Relaxed surfaces of V5B6 (Cmmm)

Miller indices refer to the conventional cell with roughly a = 3.0 Å, b = 21.1 Å, c = 3.0 Å. A slab's termination, or an adsorbate's site, needn't be the most stable one. Unless it was free, the lattice is the bulk crystal's, which may come from another functional.

A (010) slab (6 B and 5 V atoms), relaxed in RPBE with the first 6 atoms held:
11
Lattice="3.0154 0 0 0 3.0262 0 0 0 23.6039" pbc="T T F"
V 0 0 6.076
B 1.508 1.513 6.72
B 1.508 0 7.703
V 0 1.513 8.405
V 1.508 0 10.082
B 0 1.513 10.767
B 1.508 1.513 11.699
V 0 0 12.57
B 1.508 1.513 13.467
B 0 1.513 14.397
V 1.508 0 14.999

A (010) slab with O added as an adsorbate (24 B, 1 O and 20 V atoms), relaxed in RPBE with the first 28 atoms held:
45
Lattice="0 6.0523 0 -6.0309 -3.0262 0 0 0 23.6039" pbc="T T F"
V -4.523 0 6.102
V -1.508 0 6.102
V -4.523 3.026 6.102
V -1.508 3.026 6.102
B -3.015 -1.513 6.704
B -3.015 1.513 6.704
B 0 1.513 6.704
B 0 4.539 6.704
B -4.523 -1.513 7.634
B -4.523 1.513 7.634
B -1.508 1.513 7.634
B -1.508 4.539 7.634
V -3.015 0 8.531
V 0 0 8.531
V -3.015 3.026 8.531
V 0 3.026 8.531
B -4.523 -1.513 9.4
B -4.523 1.513 9.4
B -1.508 1.513 9.4
B -1.508 4.539 9.4
B -3.015 -1.513 10.337
B -3.015 1.513 10.337
B 0 1.513 10.337
B 0 4.539 10.337
V -4.523 0 11.022
V -1.508 0 11.022
V -4.523 3.026 11.022
V -1.508 3.026 11.022
V -6.015 -1.506 12.697
V -3.032 -1.52 12.697
V -6.015 1.506 12.697
V -3.032 1.52 12.697
B -1.508 3.026 13.329
B -4.503 0 13.448
B -1.508 0 13.368
B -4.543 3.026 13.448
B -1.508 1.545 14.283
B -1.508 4.508 14.283
B -4.523 -1.513 14.436
B -4.523 1.513 14.436
V -2.992 3.026 14.98
V -0.024 3.026 14.98
V -2.817 0 15.199
V -0.199 0 15.199
O -1.508 0 16.524

A (010) slab with O added as an adsorbate (24 B, 1 O and 20 V atoms), relaxed in RPBE with the first 28 atoms held:
45
Lattice="0 6.0523 0 -6.0309 -3.0262 0 0 0 23.6039" pbc="T T F"
V -4.523 0 6.102
V -1.508 0 6.102
V -4.523 3.026 6.102
V -1.508 3.026 6.102
B -3.015 -1.513 6.704
B -3.015 1.513 6.704
B 0 1.513 6.704
B 0 4.539 6.704
B -4.523 -1.513 7.634
B -4.523 1.513 7.634
B -1.508 1.513 7.634
B -1.508 4.539 7.634
V -3.015 0 8.531
V 0 0 8.531
V -3.015 3.026 8.531
V 0 3.026 8.531
B -4.523 -1.513 9.4
B -4.523 1.513 9.4
B -1.508 1.513 9.4
B -1.508 4.539 9.4
B -3.015 -1.513 10.337
B -3.015 1.513 10.337
B 0 1.513 10.337
B 0 4.539 10.337
V -4.523 0 11.022
V -1.508 0 11.022
V -4.523 3.026 11.022
V -1.508 3.026 11.022
V -3 1.513 12.716
V -0.025 1.513 12.68
V -2.99 4.539 12.68
V -0.015 4.539 12.716
B -4.523 0.022 13.351
B -1.508 0 13.437
B -4.523 3.004 13.351
B -1.508 3.026 13.437
B -4.523 -1.513 14.213
B -4.523 1.513 14.396
B -1.512 1.513 14.444
B -1.504 4.539 14.444
V -5.986 -2.986 15.027
V -5.986 -0.04 15.027
V -3.06 -0.04 15.027
V -3.06 3.066 15.027
O -4.523 -1.513 15.766

A (010) slab with O added as an adsorbate (24 B, 1 O and 20 V atoms), relaxed in RPBE with the first 28 atoms held:
45
Lattice="0 6.0523 0 -6.0309 -3.0262 0 0 0 23.6039" pbc="T T F"
V -4.523 0 6.102
V -1.508 0 6.102
V -4.523 3.026 6.102
V -1.508 3.026 6.102
B -3.015 -1.513 6.704
B -3.015 1.513 6.704
B 0 1.513 6.704
B 0 4.539 6.704
B -4.523 -1.513 7.634
B -4.523 1.513 7.634
B -1.508 1.513 7.634
B -1.508 4.539 7.634
V -3.015 0 8.531
V 0 0 8.531
V -3.015 3.026 8.531
V 0 3.026 8.531
B -4.523 -1.513 9.4
B -4.523 1.513 9.4
B -1.508 1.513 9.4
B -1.508 4.539 9.4
B -3.015 -1.513 10.337
B -3.015 1.513 10.337
B 0 1.513 10.337
B 0 4.539 10.337
V -4.523 0 11.022
V -1.508 0 11.022
V -4.523 3.026 11.022
V -1.508 3.026 11.022
V -3.015 -1.513 12.697
V -3.016 1.513 12.697
V 0 1.521 12.705
V 0 4.531 12.705
B -4.517 0 13.391
B -1.498 0 13.401
B -4.533 3.026 13.401
B -1.514 3.026 13.391
B -4.521 -1.509 14.384
B -4.521 1.509 14.383
B -1.51 1.517 14.384
B -1.51 4.535 14.383
V -3 0 14.998
V -3.031 3.026 14.997
V 0 3.026 15.003
V 0 0 15.267
O -0.003 6.05 16.903
